Relaxed point defects in GaAsSi2 (Pmn21)

Each is one defect in a periodic cell, named by the atoms that it adds and removes. Nearby atoms may have rearranged, and its site needn't be the most stable one. Unless it was free, the lattice is the bulk crystal's, which may come from another functional.

One Ga vacancy (As16Ga15Si32), relaxed in r2SCAN:
63
Lattice="0 0 11.1203 7.8328 7.8668 5.5602 -15.6657 0 -11.1203" pbc="T T T"
As -13.939 1.078 -9.779
Si -11.754 2.992 -6.987
Ga -11.75 1.082 -5.523
Ga -7.833 1.08 -5.516
Si -9.77 4.894 -4.217
As -13.707 0.958 -4.043
As -9.79 1.006 -4.04
As -5.876 1.006 -4.04
Si -9.784 3.02 -2.768
Si -5.881 3.02 -2.768
Ga -5.895 6.888 -2.838
Si -11.729 2.982 -1.408
Si -7.833 3 -1.425
Si -3.937 2.982 -1.408
As -7.833 6.875 -1.309
As -3.947 6.88 -1.297
Ga -7.833 1.077 0.043
Si -7.833 4.876 0.005
Si -3.926 4.874 0.003
Ga -11.832 1.073 0.094
Ga -3.833 1.073 0.094
Si 0 4.834 0.067
As -1.726 1.078 1.341
Si -9.786 4.874 1.354
Si -5.88 4.874 1.354
Si -1.979 4.868 1.377
As -9.805 0.995 1.51
As -5.86 0.995 1.51
Si -9.791 2.997 2.793
Si -5.875 2.997 2.793
Si -1.965 2.956 2.766
Si 1.965 2.956 2.766
Ga -1.974 6.783 2.837
Ga 1.974 6.783 2.837
Ga -5.961 6.747 2.883
Si -7.833 3 4.133
Si -3.911 2.992 4.133
Si 0 2.998 4.117
As -3.932 6.864 4.31
As 0 6.852 4.304
As 3.932 6.864 4.31
As -7.833 7.035 4.42
Si -7.833 4.915 5.52
Ga -3.916 1.082 5.598
Ga 0 1.083 5.588
Si -3.921 4.847 5.586
Si 0 4.837 5.592
Si 3.921 4.847 5.586
Si -1.951 4.849 6.943
Si 1.951 4.849 6.943
Si -5.896 4.894 6.903
As -1.959 0.958 7.077
Ga 5.895 6.888 8.282
Si -1.969 2.938 8.389
Si 1.969 2.938 8.389
Ga -1.968 6.775 8.39
Ga 1.968 6.775 8.39
Si 0 3.017 9.697
As 3.947 6.88 9.823
As 0 6.839 9.853
Si 3.926 4.874 11.123
Si 1.979 4.868 12.497
Ga 5.961 6.747 14.004
